Relaxed point defects in GeO2 (P41212)

Each is one defect in a periodic cell, named by the atoms that it adds and removes. Nearby atoms may have rearranged, and its site needn't be the most stable one. Unless it was free, the lattice is the bulk crystal's, which may come from another functional.

As in place of one Ge atom (AsGe15O32, charge -1), loosely relaxed in r2SCAN:
48
Lattice="-9.9604 0 0 0 -9.9604 0 -4.9802 -4.9802 7.1095" pbc="T T T"
Ge -4.107 -4.188 0.061
O -8.715 -0.73 0.139
O -8.845 -5.813 0.307
O -3.8 -0.875 0.296
O -3.819 -5.896 0.354
O -8.439 -8.367 1.345
O -8.547 -3.24 1.429
O -3.602 -3.371 1.533
Ge -8.247 -1.504 1.64
O -3.906 -8.364 1.685
Ge -8.278 -6.662 1.748
Ge -3.328 -1.641 1.795
Ge -3.404 -6.704 1.883
O -6.525 -11.309 1.989
O -1.597 -11.368 2.084
O -1.665 -6.502 2.14
O -6.592 -6.273 2.089
O -9.012 -10.982 3.155
O -9.088 -6.199 3.246
O -4.109 -11.116 3.312
O -4.142 -5.995 3.334
Ge -10.727 -10.838 3.542
Ge -5.832 -10.806 3.527
Ge -10.8 -5.893 3.569
Ge -5.867 -5.777 3.622
O -11.039 -9.123 3.842
O -6.09 -9.082 3.832
O -11.127 -4.184 3.785
O -6.154 -4.079 3.981
O -6.514 -11.55 4.979
O -11.112 -11.624 5.058
O -11.248 -6.655 5.1
O -6.403 -6.62 5.077
O -8.841 -13.566 5.25
Ge -7.093 -13.209 5.246
Ge -6.635 -8.347 5.335
Ge -11.299 -13.367 5.382
Ge -11.541 -8.37 5.351
O -13.057 -13.518 5.643
O -8.34 -8.664 5.648
O -13.275 -8.617 5.592
O -5.823 -8.834 6.823
As -14.172 -13.956 6.91
O -10.686 -13.895 6.929
O -10.812 -8.918 6.86
O -7.032 -13.634 6.961
Ge -8.878 -14.044 7.102
Ge -14.059 -9.079 7.103

As in place of one Ge atom (AsGe15O32, atomic moments summing to 0.8 μB), loosely relaxed in r2SCAN:
48
Lattice="-9.9604 0 0 0 -9.9604 0 -4.9802 -4.9802 7.1095" pbc="T T T"
Ge -9.111 -4.123 0.013
As -9.241 -8.911 0.096
O -8.797 -5.831 0.338
O -3.798 -5.838 0.256
O -3.91 -0.864 0.27
O -8.943 -0.671 0.349
O -3.636 -8.332 1.454
O -3.648 -3.356 1.496
O -8.625 -3.269 1.472
O -8.328 -8.348 1.624
Ge -8.216 -6.586 1.831
Ge -3.3 -6.626 1.752
Ge -8.376 -1.552 1.785
Ge -3.38 -1.633 1.763
O -1.656 -11.348 2.048
O -1.566 -6.425 2.043
O -6.497 -6.285 2.05
O -6.649 -11.293 2.052
O -9.147 -11.089 3.312
O -4.146 -11.086 3.269
O -4.024 -6.075 3.268
O -9.048 -6.047 3.292
Ge -10.784 -5.852 3.54
Ge -10.877 -10.851 3.569
Ge -5.864 -10.814 3.557
Ge -5.741 -5.801 3.565
O -11.128 -9.125 3.828
O -6.104 -9.093 3.84
O -11.143 -4.144 3.815
O -6.112 -4.092 3.783
O -11.441 -11.635 5.044
O -6.401 -11.607 5.043
O -11.288 -6.625 5.044
O -6.294 -6.597 5.037
Ge -11.678 -13.365 5.325
Ge -6.731 -13.329 5.265
Ge -11.605 -8.335 5.327
Ge -6.607 -8.307 5.332
O -8.462 -13.566 5.536
O -13.4 -13.703 5.622
O -13.33 -8.561 5.627
O -8.334 -8.534 5.616
O -6.031 -14.032 6.731
O -10.89 -13.842 6.826
O -10.832 -8.894 6.808
O -5.856 -8.88 6.822
Ge -9.162 -14.087 7.075
Ge -9.104 -9.107 7.096

As in place of one Ge atom (AsGe39O80, charge +1), relaxed in r2SCAN:
120
Lattice="4.9802 9.9604 -7.1095 4.9802 9.9604 7.1095 9.9604 -4.9802 -7.1095" pbc="T T T"
O 13.334 3.606 -12.171
O 15.818 8.833 -10.947
Ge 14.074 4.158 -10.67
O 13.815 5.877 -10.391
O 13.592 3.378 -9.169
O 8.607 8.352 -9.16
O 13.585 8.358 -9.16
Ge 8.344 6.627 -8.878
Ge 13.31 6.638 -8.878
O 11.597 1.39 -8.627
O 11.59 6.366 -8.595
O 16.558 11.324 -8.608
O 9.093 1.133 -7.397
O 9.104 6.104 -7.376
O 14.086 6.102 -7.389
O 14.072 11.078 -7.391
Ge 10.815 0.889 -7.133
Ge 10.826 5.828 -7.099
Ge 10.87 10.807 -7.085
Ge 15.792 10.8 -7.107
O 11.088 -0.847 -6.858
O 11.098 4.105 -6.828
O 11.109 9.085 -6.813
O 16.064 9.081 -6.825
O 6.165 9.203 -6.829
O 6.388 11.628 -5.682
O 6.369 1.624 -5.612
O 11.352 1.617 -5.62
O 11.355 6.59 -5.598
O 6.335 6.656 -5.643
O 11.37 11.586 -5.591
O 16.319 11.564 -5.607
Ge 11.627 -1.539 -5.342
Ge 6.647 3.341 -5.331
Ge 11.62 3.341 -5.328
Ge 6.649 8.337 -5.299
Ge 11.631 8.308 -5.318
Ge 16.601 8.315 -5.332
Ge 11.633 13.314 -5.334
Ge 16.588 13.282 -5.331
O 8.366 -1.372 -5.061
O 8.366 3.615 -5.056
O 13.345 3.603 -5.053
O 13.353 13.585 -5.056
O 8.362 8.608 -5.047
O 13.35 8.571 -5.028
O 5.849 8.935 -3.867
O 5.878 -1.12 -3.839
O 5.874 3.88 -3.839
O 10.857 3.868 -3.83
O 10.859 8.842 -3.824
O 15.844 8.837 -3.824
O 10.858 13.833 -3.836
O 15.835 13.832 -3.834
Ge 9.11 -0.839 -3.554
Ge 9.135 4.14 -3.558
Ge 14.126 4.095 -3.556
Ge 4.153 4.154 -3.572
Ge 14.114 14.107 -3.554
Ge 9.145 9.125 -3.542
Ge 14.128 9.127 -3.549
Ge 9.143 14.098 -3.548
O 3.878 0.864 -3.281
O 8.856 0.883 -3.283
O 13.93 5.832 -3.254
O 3.884 5.87 -3.282
O 8.873 5.864 -3.282
O 8.851 10.843 -3.281
O 13.84 10.839 -3.269
O 13.844 15.828 -3.271
O 3.632 3.374 -2.064
O 8.605 3.375 -2.059
O 13.579 3.36 -2.051
O 8.601 8.35 -2.059
O 8.599 13.33 -2.061
O 13.578 13.339 -2.06
O 13.634 8.337 -2.038
Ge 3.466 1.655 -1.778
Ge 8.338 1.655 -1.782
Ge 3.362 6.636 -1.781
Ge 8.342 6.625 -1.784
Ge 13.349 6.623 -1.809
Ge 8.332 11.609 -1.775
Ge 13.3 11.621 -1.783
Ge 8.315 16.577 -1.776
O 6.614 1.378 -1.492
O 11.665 6.32 -1.464
O 6.623 6.354 -1.504
O 6.612 11.338 -1.497
O 11.582 11.342 -1.503
O 11.594 16.35 -1.493
O 1.693 1.38 -1.443
O 4.154 1.123 -0.257
O 4.127 6.099 -0.288
O 9.126 6.107 -0.292
O 14.214 6.108 -0.289
O 9.102 11.08 -0.28
O 9.096 16.063 -0.28
As 0.931 0.896 -0.006
Ge 5.849 5.827 -0.009
Ge 10.832 5.815 0.014
Ge 5.846 10.809 0.002
Ge 10.823 10.815 -0.001
Ge 10.816 15.791 -0.018
O 6.111 4.104 0.275
O 11.1 4.095 0.277
O 6.114 9.087 0.28
O 11.097 9.092 0.271
O 11.102 14.083 0.285
O 6.383 6.591 1.488
O 11.386 6.595 1.49
O 6.374 11.574 1.502
Ge 6.651 8.311 1.768
Ge 11.622 8.323 1.767
O 8.372 8.588 2.048
O 3.385 3.615 2.053
O 8.363 13.567 2.054
O 5.886 8.814 3.279
Ge 9.136 9.094 3.55
O 3.874 5.856 3.835

As in place of one Ge atom (AsGe15O32, charge +1), relaxed in HSE06:
48
Lattice="-9.9604 0 0 0 -9.9604 0 -4.9802 -4.9802 7.1095" pbc="T T T"
Ge -4.093 -9.144 0.019
Ge -4.202 -4.138 0.012
O -3.932 -5.853 0.294
O -8.849 -5.805 0.27
O -3.896 -0.898 0.297
O -8.805 -0.755 0.289
O -8.583 -8.291 1.411
O -3.517 -8.349 1.463
O -3.677 -3.381 1.51
O -8.684 -3.299 1.455
Ge -3.342 -6.624 1.756
Ge -8.323 -6.53 1.766
Ge -3.384 -1.674 1.787
Ge -8.35 -1.626 1.812
O -1.635 -6.304 2.034
O -6.643 -11.357 2.089
O -1.668 -11.355 2.064
O -6.615 -6.359 2.067
O -9.156 -10.995 3.239
O -4.144 -11.062 3.266
O -4.114 -6.187 3.274
O -9.126 -6.135 3.261
Ge -10.879 -10.777 3.539
Ge -10.841 -5.841 3.545
Ge -5.851 -10.807 3.565
Ge -5.813 -5.889 3.564
O -11.154 -9.073 3.832
O -6.192 -9.111 3.841
O -11.082 -4.118 3.842
O -6.012 -4.16 3.855
O -11.356 -11.575 5.037
O -11.36 -6.591 5.04
O -6.384 -6.627 5.048
O -6.33 -11.62 5.055
Ge -11.506 -13.286 5.332
Ge -6.587 -13.329 5.296
Ge -11.647 -8.302 5.333
Ge -6.701 -8.334 5.335
O -8.266 -13.649 5.635
O -8.41 -8.581 5.637
O -13.37 -8.526 5.611
O -13.265 -13.576 5.68
O -10.782 -13.8 6.833
O -5.725 -13.829 6.81
O -5.91 -8.871 6.808
O -10.895 -8.847 6.822
As -14.036 -14.052 7.103
Ge -14.153 -9.078 7.073

As in place of one Ge atom (AsGe15O32, atomic moments summing to 0.8 μB), loosely relaxed in HSE06:
48
Lattice="-9.9604 0 0 0 -9.9604 0 -4.9802 -4.9802 7.1095" pbc="T T T"
Ge -9.109 -4.116 0.015
As -9.243 -8.898 0.092
O -3.79 -5.827 0.265
O -3.902 -0.852 0.277
O -8.797 -5.815 0.352
O -8.952 -0.646 0.363
O -3.629 -8.319 1.443
O -3.648 -3.344 1.482
O -8.634 -3.241 1.455
O -8.329 -8.333 1.614
Ge -8.22 -6.58 1.833
Ge -3.303 -6.621 1.752
Ge -3.385 -1.63 1.762
Ge -8.388 -1.534 1.785
O -6.668 -11.285 2.06
O -1.672 -11.346 2.061
O -1.578 -6.428 2.057
O -6.51 -6.279 2.059
O -9.162 -11.089 3.305
O -4.161 -11.092 3.257
O -4.034 -6.075 3.257
O -9.062 -6.044 3.282
Ge -10.79 -5.858 3.545
Ge -10.884 -10.859 3.572
Ge -5.87 -10.821 3.555
Ge -5.742 -5.807 3.562
O -11.138 -9.141 3.842
O -11.15 -4.16 3.829
O -6.112 -4.106 3.789
O -6.1 -9.108 3.852
O -11.444 -11.65 5.036
O -6.393 -11.624 5.031
O -11.287 -6.64 5.038
O -6.289 -6.611 5.024
Ge -11.673 -13.371 5.328
Ge -6.724 -13.337 5.262
Ge -11.602 -8.34 5.33
Ge -6.601 -8.311 5.329
O -8.445 -13.57 5.548
O -13.385 -13.707 5.638
O -13.318 -8.564 5.64
O -8.319 -8.536 5.624
O -6.015 -14.049 6.709
O -10.874 -13.841 6.815
O -10.816 -8.895 6.797
O -5.844 -8.875 6.811
Ge -9.154 -14.085 7.077
Ge -9.097 -9.105 7.093

As in place of one Ge atom (AsGe15O32, charge -1), loosely relaxed in HSE06:
48
Lattice="-9.9604 0 0 0 -9.9604 0 -4.9802 -4.9802 7.1095" pbc="T T T"
Ge -3.894 -9.064 0.001
Ge -4.102 -4.182 0.06
O -8.709 -0.713 0.147
O -8.844 -5.801 0.317
O -3.801 -0.868 0.304
O -3.815 -5.88 0.368
O -8.434 -8.348 1.331
O -8.553 -3.226 1.415
O -3.606 -3.355 1.521
Ge -8.253 -1.499 1.638
O -3.908 -8.35 1.677
Ge -8.28 -6.653 1.748
Ge -3.337 -1.632 1.794
Ge -3.411 -6.701 1.884
O -6.541 -11.308 1.995
O -1.615 -11.369 2.099
O -6.604 -6.266 2.099
O -1.681 -6.5 2.155
O -9.028 -10.976 3.138
O -9.1 -6.205 3.236
O -4.123 -11.125 3.305
O -4.152 -5.995 3.328
Ge -10.732 -10.845 3.543
Ge -5.837 -10.812 3.522
Ge -10.801 -5.9 3.57
Ge -5.868 -5.783 3.621
O -6.093 -9.099 3.845
O -11.117 -4.199 3.805
O -11.041 -9.14 3.854
O -6.152 -4.092 3.983
O -6.514 -11.559 4.964
O -11.105 -11.637 5.051
O -11.24 -6.669 5.091
O -6.402 -6.631 5.064
Ge -7.081 -13.212 5.235
O -8.817 -13.57 5.264
Ge -6.629 -8.35 5.335
Ge -11.295 -13.37 5.385
Ge -11.537 -8.375 5.351
O -13.262 -8.622 5.604
O -13.047 -13.518 5.663
O -8.325 -8.666 5.659
O -10.798 -8.917 6.849
O -5.812 -8.834 6.812
As -14.175 -13.95 6.916
O -10.675 -13.892 6.92
O -7.042 -13.631 6.941
Ge -14.057 -9.075 7.101

Sb in place of one Ge atom (Ge15O32Sb, charge -1), loosely relaxed in r2SCAN:
48
Lattice="-9.9604 0 0 0 -9.9604 0 -4.9802 -4.9802 7.1095" pbc="T T T"
Ge -9.025 -4.194 0.017
Ge -4.053 -4.114 0.053
O -8.662 -0.961 0.184
O -8.852 -5.919 0.33
O -3.781 -5.829 0.324
O -3.852 -0.814 0.278
O -8.474 -8.419 1.484
O -8.462 -3.417 1.494
O -3.536 -3.296 1.52
O -3.988 -8.295 1.635
Ge -8.2 -1.673 1.701
Ge -8.289 -6.712 1.814
Ge -3.411 -6.662 1.849
Ge -3.31 -1.556 1.767
O -6.491 -11.372 2.048
O -1.578 -11.23 2.022
O -1.666 -6.536 2.126
O -6.602 -6.298 2.121
O -9 -11.118 3.192
O -4.063 -11.055 3.305
O -9.102 -6.174 3.286
O -4.135 -5.918 3.29
Ge -10.71 -10.837 3.531
Ge -5.789 -10.786 3.55
Ge -10.825 -5.884 3.555
Ge -5.858 -5.746 3.619
O -11.146 -4.172 3.738
O -6.045 -9.061 3.847
O -10.932 -9.112 3.86
O -6.199 -4.055 3.973
O -11.211 -11.611 5.015
O -6.471 -11.529 5.005
O -11.311 -6.644 5.075
O -6.291 -6.59 5.112
O -8.892 -13.491 5.223
Ge -7.149 -13.159 5.214
Ge -11.428 -13.355 5.322
Ge -11.514 -8.37 5.348
Ge -6.551 -8.319 5.361
O -13.162 -13.544 5.536
O -13.227 -8.721 5.608
O -8.268 -8.587 5.653
O -5.759 -8.846 6.845
O -10.776 -13.873 6.862
O -7.106 -13.589 6.933
O -10.759 -8.853 6.866
Sb -14.361 -14.086 6.951
Ge -8.973 -13.987 7.06

Sb in place of one Ge atom (Ge15O32Sb, atomic moments summing to 0.8 μB), loosely relaxed in r2SCAN:
48
Lattice="-9.9604 0 0 0 -9.9604 0 -4.9802 -4.9802 7.1095" pbc="T T T"
Sb -9.063 -8.973 0.004
Ge -9.073 -4.239 0.044
O -3.813 -5.803 0.259
O -8.92 -0.918 0.312
O -3.974 -0.817 0.262
O -8.82 -5.957 0.406
O -3.72 -8.301 1.453
O -8.545 -3.428 1.519
O -3.566 -3.3 1.482
Ge -3.324 -6.606 1.748
Ge -3.371 -1.566 1.744
Ge -8.347 -1.697 1.79
O -8.689 -8.382 1.912
O -1.655 -11.205 1.999
Ge -8.296 -6.656 1.965
O -1.59 -6.431 2.05
O -6.632 -11.323 2.052
O -6.561 -6.391 2.123
O -4.052 -6.034 3.249
O -9.129 -11.138 3.282
O -4.134 -11.059 3.261
O -9.076 -6.013 3.403
Ge -10.835 -10.758 3.516
Ge -10.824 -5.835 3.549
Ge -5.856 -10.817 3.553
Ge -5.767 -5.821 3.591
O -11.041 -4.091 3.698
O -6.077 -9.093 3.845
O -11.047 -9.039 3.844
O -6.178 -4.121 3.818
O -11.407 -11.556 4.981
O -6.38 -11.598 5.048
O -11.402 -6.572 5.049
O -6.217 -6.614 5.101
Ge -11.663 -13.292 5.156
O -13.379 -3.757 5.229
Ge -6.742 -13.309 5.298
Ge -11.595 -8.304 5.348
Ge -6.549 -8.328 5.359
O -8.473 -13.513 5.57
O -8.283 -8.527 5.619
O -13.292 -8.688 5.651
O -10.973 -13.794 6.723
O -5.996 -13.904 6.786
O -5.809 -8.935 6.844
O -10.79 -8.799 6.834
Ge -9.25 -14.043 7.067
Ge -9.066 -9.061 7.103

Sb in place of one Ge atom (Ge39O80Sb, charge +1), relaxed in r2SCAN:
120
Lattice="4.9802 9.9604 -7.1095 4.9802 9.9604 7.1095 9.9604 -4.9802 -7.1095" pbc="T T T"
O 13.316 3.635 -12.182
O 15.799 8.884 -10.871
Ge 14.06 4.1 -10.65
O 13.837 5.826 -10.372
O 13.532 3.334 -9.157
O 8.575 8.317 -9.167
O 13.55 8.316 -9.141
Ge 8.325 6.589 -8.879
Ge 13.296 6.59 -8.872
O 11.575 1.302 -8.615
O 11.576 6.311 -8.596
O 16.562 11.338 -8.592
O 9.086 1.047 -7.397
O 9.088 6.067 -7.379
O 14.069 6.067 -7.379
O 14.052 11.067 -7.376
Ge 10.805 0.801 -7.115
Ge 10.808 5.783 -7.099
Ge 10.782 10.794 -7.079
Ge 15.777 10.801 -7.106
O 11.083 -0.934 -6.798
O 11.074 4.061 -6.815
O 6.103 8.986 -6.774
O 11.026 9.071 -6.814
O 16.043 9.079 -6.832
O 6.365 1.564 -5.601
O 11.33 1.559 -5.613
O 6.358 6.491 -5.592
O 11.327 6.565 -5.606
O 11.296 11.563 -5.584
O 16.318 11.564 -5.609
O 6.36 11.618 -5.468
Ge 6.636 3.285 -5.333
Ge 11.584 3.285 -5.317
Ge 11.583 8.287 -5.334
Ge 16.577 8.305 -5.343
Ge 11.61 13.282 -5.316
Ge 16.573 13.286 -5.335
Ge 11.623 -1.551 -5.237
Ge 6.633 8.183 -5.247
O 8.352 3.569 -5.051
O 13.306 8.561 -5.063
O 8.356 -1.414 -5.032
O 13.308 3.545 -5.033
O 8.336 8.539 -5.024
O 13.333 13.532 -5.044
O 5.859 3.842 -3.85
O 5.863 -1.159 -3.828
O 10.825 3.819 -3.817
O 5.826 8.786 -3.815
O 10.834 8.806 -3.823
O 15.804 8.817 -3.839
O 10.868 13.807 -3.803
O 15.819 13.801 -3.828
Ge 4.145 4.148 -3.595
Ge 14.084 9.101 -3.579
Ge 9.075 -0.855 -3.52
Ge 9.103 4.099 -3.546
Ge 14.085 4.078 -3.55
Ge 9.12 9.077 -3.526
Ge 9.158 14.082 -3.499
Ge 14.097 14.059 -3.543
O 3.901 0.839 -3.314
O 8.797 0.862 -3.253
O 8.829 5.822 -3.269
O 13.802 5.805 -3.272
O 3.867 5.86 -3.291
O 8.835 10.798 -3.27
O 13.817 10.814 -3.282
O 13.824 15.782 -3.269
O 3.631 3.372 -2.084
O 13.554 8.315 -2.078
O 13.628 3.342 -2.011
O 8.564 3.353 -2.042
O 8.573 8.305 -2.043
O 8.603 13.292 -2.03
O 13.58 13.289 -2.042
Ge 3.437 1.65 -1.838
Ge 8.287 1.637 -1.753
Ge 3.333 6.587 -1.773
Ge 8.293 6.583 -1.771
Ge 13.185 6.616 -1.849
Ge 8.326 11.568 -1.764
Ge 13.295 11.569 -1.775
Ge 8.327 16.564 -1.739
O 1.666 1.375 -1.599
O 6.562 1.366 -1.468
O 6.571 6.323 -1.497
O 11.493 6.336 -1.507
O 6.603 11.311 -1.492
O 11.577 11.297 -1.496
O 11.581 16.288 -1.482
O 4.067 1.109 -0.283
O 4.091 6.061 -0.273
O 9.04 6.07 -0.255
O 13.97 6.099 -0.305
O 9.095 11.033 -0.272
O 9.098 16.017 -0.25
Sb 0.861 0.859 0.02
Ge 5.815 5.802 0.011
Ge 10.757 5.805 0.019
Ge 5.832 10.785 0.005
Ge 10.816 10.769 0.004
Ge 10.816 15.71 -0.007
O 6.086 4.082 0.3
O 11.062 4.09 0.275
O 11.093 9.047 0.278
O 6.096 9.063 0.284
O 11.088 13.994 0.266
O 6.337 6.575 1.508
O 11.336 6.566 1.498
O 6.355 11.563 1.498
Ge 6.62 8.295 1.78
Ge 11.612 8.287 1.781
O 8.339 13.556 2.042
O 3.387 3.617 2.105
O 8.345 8.552 2.055
O 5.851 8.839 3.274
Ge 9.121 9.06 3.548
O 3.879 5.837 3.873

Sb in place of one Ge atom (Ge15O32Sb, charge +1), loosely relaxed in HSE06:
48
Lattice="-9.9604 0 0 0 -9.9604 0 -4.9802 -4.9802 7.1095" pbc="T T T"
Sb -9.126 -9.091 0.018
Ge -4.21 -9.078 0.032
O -8.829 -5.935 0.295
O -3.861 -5.806 0.275
O -8.857 -0.947 0.318
O -3.937 -0.824 0.301
O -3.65 -8.288 1.488
O -8.58 -3.463 1.457
O -3.594 -3.32 1.482
O -8.607 -8.308 1.623
Ge -3.342 -6.577 1.76
Ge -8.322 -1.775 1.817
Ge -3.367 -1.606 1.77
Ge -8.306 -6.547 1.856
O -1.653 -11.251 2.03
O -1.618 -6.363 2.049
O -6.629 -11.39 2.075
O -6.591 -6.362 2.107
O -9.129 -11.153 3.253
O -4.139 -11.069 3.269
O -9.113 -6.053 3.318
O -4.086 -6.03 3.258
Ge -10.829 -10.779 3.527
Ge -5.85 -10.815 3.548
Ge -10.845 -5.828 3.55
Ge -5.795 -5.836 3.585
O -11.016 -9.063 3.831
O -6.147 -9.107 3.813
O -11.091 -4.101 3.799
O -6.151 -4.135 3.868
O -6.383 -11.592 5.038
O -11.364 -11.549 5.016
O -11.391 -6.591 5.033
O -6.257 -6.631 5.079
Ge -11.556 -13.262 5.274
Ge -6.755 -13.281 5.289
Ge -11.584 -8.317 5.32
Ge -6.607 -8.34 5.326
O -13.313 -13.557 5.527
O -8.45 -13.539 5.624
O -13.291 -8.66 5.59
O -8.323 -8.538 5.622
O -10.914 -13.795 6.82
O -5.963 -13.808 6.812
O -5.827 -8.931 6.786
O -10.816 -8.807 6.817
Ge -14.079 -9.198 7.056
Ge -9.101 -9.07 7.103

Sb in place of one Ge atom (Ge15O32Sb, atomic moments summing to 0.8 μB), relaxed in HSE06:
48
Lattice="-9.9604 0 0 0 -9.9604 0 -4.9802 -4.9802 7.1095" pbc="T T T"
Sb -9.04 -8.949 0.005
Ge -9.068 -4.232 0.047
O -3.809 -5.788 0.27
O -8.908 -0.886 0.32
O -3.976 -0.804 0.271
O -8.818 -5.94 0.417
O -3.727 -8.287 1.44
O -8.55 -3.407 1.507
O -3.568 -3.284 1.469
Ge -3.332 -6.602 1.749
Ge -3.377 -1.559 1.741
Ge -8.354 -1.684 1.786
O -8.707 -8.367 1.892
O -1.669 -11.199 2.006
Ge -8.306 -6.651 1.964
O -6.649 -11.319 2.066
O -6.58 -6.398 2.14
O -1.607 -6.434 2.064
O -4.069 -6.037 3.24
O -9.144 -11.143 3.27
O -4.147 -11.065 3.25
O -9.09 -6.015 3.394
Ge -10.84 -10.765 3.514
Ge -10.829 -5.843 3.549
Ge -5.858 -10.821 3.553
Ge -5.774 -5.83 3.594
O -11.04 -4.107 3.709
O -6.184 -4.139 3.83
O -11.051 -9.057 3.856
O -6.08 -9.107 3.858
O -11.412 -11.574 4.965
O -6.375 -11.614 5.033
O -11.404 -6.588 5.037
O -6.212 -6.627 5.096
Ge -11.659 -13.302 5.155
O -13.364 -3.776 5.246
Ge -6.733 -13.315 5.301
Ge -11.593 -8.31 5.349
Ge -6.54 -8.333 5.362
O -8.455 -13.517 5.582
O -8.266 -8.527 5.632
O -13.279 -8.692 5.663
O -10.957 -13.793 6.71
O -5.965 -13.89 6.778
O -5.796 -8.937 6.836
O -10.776 -8.798 6.822
Ge -9.244 -14.039 7.065
Ge -9.061 -9.056 7.102

Sb in place of one Ge atom (Ge15O32Sb, charge -1), loosely relaxed in HSE06:
48
Lattice="-9.9604 0 0 0 -9.9604 0 -4.9802 -4.9802 7.1095" pbc="T T T"
Ge -9.02 -4.19 0.016
Ge -4.047 -4.107 0.053
O -8.661 -0.941 0.188
O -8.856 -5.906 0.336
O -3.775 -5.81 0.338
O -3.851 -0.803 0.285
O -8.477 -8.402 1.465
O -8.464 -3.402 1.48
O -3.54 -3.279 1.509
O -3.996 -8.28 1.626
Ge -8.206 -1.665 1.696
Ge -8.294 -6.705 1.81
Ge -3.421 -6.658 1.849
Ge -3.32 -1.547 1.765
O -1.595 -11.236 2.037
O -6.506 -11.374 2.053
O -1.686 -6.529 2.145
O -6.618 -6.29 2.13
O -9.015 -11.112 3.173
O -4.078 -11.064 3.297
O -9.116 -6.181 3.274
O -4.146 -5.918 3.284
Ge -10.714 -10.843 3.53
Ge -5.796 -10.797 3.546
Ge -10.827 -5.892 3.56
Ge -5.861 -5.752 3.618
O -11.14 -4.187 3.756
O -10.931 -9.127 3.873
O -6.049 -9.081 3.858
O -6.202 -4.072 3.984
O -11.204 -11.625 5.005
O -6.47 -11.541 4.992
O -11.31 -6.659 5.069
O -6.287 -6.604 5.1
O -8.872 -13.496 5.23
Ge -7.139 -13.164 5.215
Ge -11.42 -13.359 5.326
Ge -11.509 -8.375 5.349
Ge -6.546 -8.324 5.359
O -13.15 -13.541 5.556
O -13.213 -8.726 5.618
O -8.253 -8.59 5.663
O -5.745 -8.844 6.832
O -10.759 -13.872 6.854
O -7.108 -13.581 6.926
O -10.744 -8.849 6.855
Sb -14.344 -14.083 6.957
Ge -8.962 -13.983 7.064

V in place of one Ge atom (Ge15O32V, charge +1), loosely relaxed in r2SCAN:
48
Lattice="-9.9604 0 0 0 -9.9604 0 -4.9802 -4.9802 7.1095" pbc="T T T"
Ge -4.116 -9.137 0.038
Ge -4.146 -4.144 0.001
O -3.868 -5.867 0.271
O -8.841 -5.829 0.253
O -3.861 -0.896 0.294
O -8.851 -0.827 0.364
O -8.626 -8.251 1.386
O -3.56 -8.353 1.507
O -8.622 -3.392 1.497
O -3.609 -3.393 1.506
Ge -3.322 -6.621 1.767
Ge -8.305 -6.511 1.776
Ge -8.318 -1.704 1.847
Ge -3.339 -1.676 1.788
O -6.582 -6.365 2.049
O -1.598 -6.359 2.045
O -6.605 -11.356 2.066
O -1.619 -11.335 2.06
O -9.105 -11.069 3.295
O -4.11 -11.095 3.283
O -9.087 -6.104 3.288
O -4.088 -6.098 3.27
Ge -10.834 -10.789 3.558
Ge -5.823 -10.799 3.553
Ge -10.817 -5.841 3.554
Ge -5.805 -5.849 3.554
O -11.086 -9.071 3.839
O -6.123 -9.085 3.821
O -11.079 -4.109 3.816
O -6.09 -4.121 3.814
O -6.375 -11.581 5.042
O -6.352 -6.6 5.049
O -11.354 -11.569 5.06
O -11.33 -6.582 5.064
Ge -11.494 -13.294 5.329
Ge -6.684 -13.293 5.262
Ge -11.601 -8.305 5.345
Ge -6.658 -8.319 5.321
O -8.369 -13.598 5.616
O -8.374 -8.586 5.607
O -13.334 -8.536 5.605
O -13.23 -13.633 5.71
O -5.803 -13.826 6.742
O -10.851 -8.851 6.841
O -5.881 -8.84 6.817
O -10.812 -13.819 6.856
V -14.098 -14.1 7.108
Ge -14.121 -9.094 7.073

V in place of one Ge atom (Ge15O32V, charge -1, atomic moments summing to 1.9 μB), loosely relaxed in r2SCAN:
48
Lattice="-9.9604 0 0 0 -9.9604 0 -4.9802 -4.9802 7.1095" pbc="T T T"
Ge -9.08 -4.162 0.036
Ge -4.104 -4.099 0.002
O -8.831 -5.886 0.288
O -3.843 -5.82 0.283
O -8.854 -1.053 0.28
O -3.855 -0.833 0.277
O -3.626 -8.315 1.478
O -3.582 -3.321 1.495
O -8.582 -8.387 1.571
O -8.564 -3.464 1.573
Ge -8.315 -6.69 1.786
Ge -3.331 -6.603 1.781
Ge -8.309 -1.716 1.783
Ge -3.322 -1.595 1.777
O -6.588 -6.357 2.049
O -6.579 -11.382 2.06
O -1.602 -11.313 2.072
O -1.614 -6.33 2.069
O -9.057 -11.115 3.295
O -4.103 -11.043 3.271
O -9.066 -6.08 3.28
O -4.114 -6.069 3.269
Ge -5.834 -10.817 3.548
Ge -5.842 -5.803 3.539
Ge -10.77 -10.807 3.57
Ge -10.779 -5.794 3.556
O -11.054 -9.08 3.838
O -6.075 -9.087 3.83
O -11.05 -4.078 3.829
O -6.154 -4.09 3.805
O -6.39 -11.568 5.036
O -11.32 -6.588 5.042
O -6.332 -6.595 5.042
O -11.307 -11.558 5.067
Ge -11.653 -13.283 5.324
Ge -6.696 -13.293 5.318
Ge -11.587 -8.306 5.332
Ge -6.579 -8.316 5.331
O -13.352 -13.551 5.535
O -8.444 -13.53 5.542
O -13.297 -8.609 5.638
O -8.306 -8.57 5.614
O -10.863 -13.81 6.827
O -6.026 -13.822 6.823
O -10.805 -8.81 6.833
O -5.82 -8.849 6.832
V -14.166 -14.174 7.1
Ge -9.137 -14.055 7.078
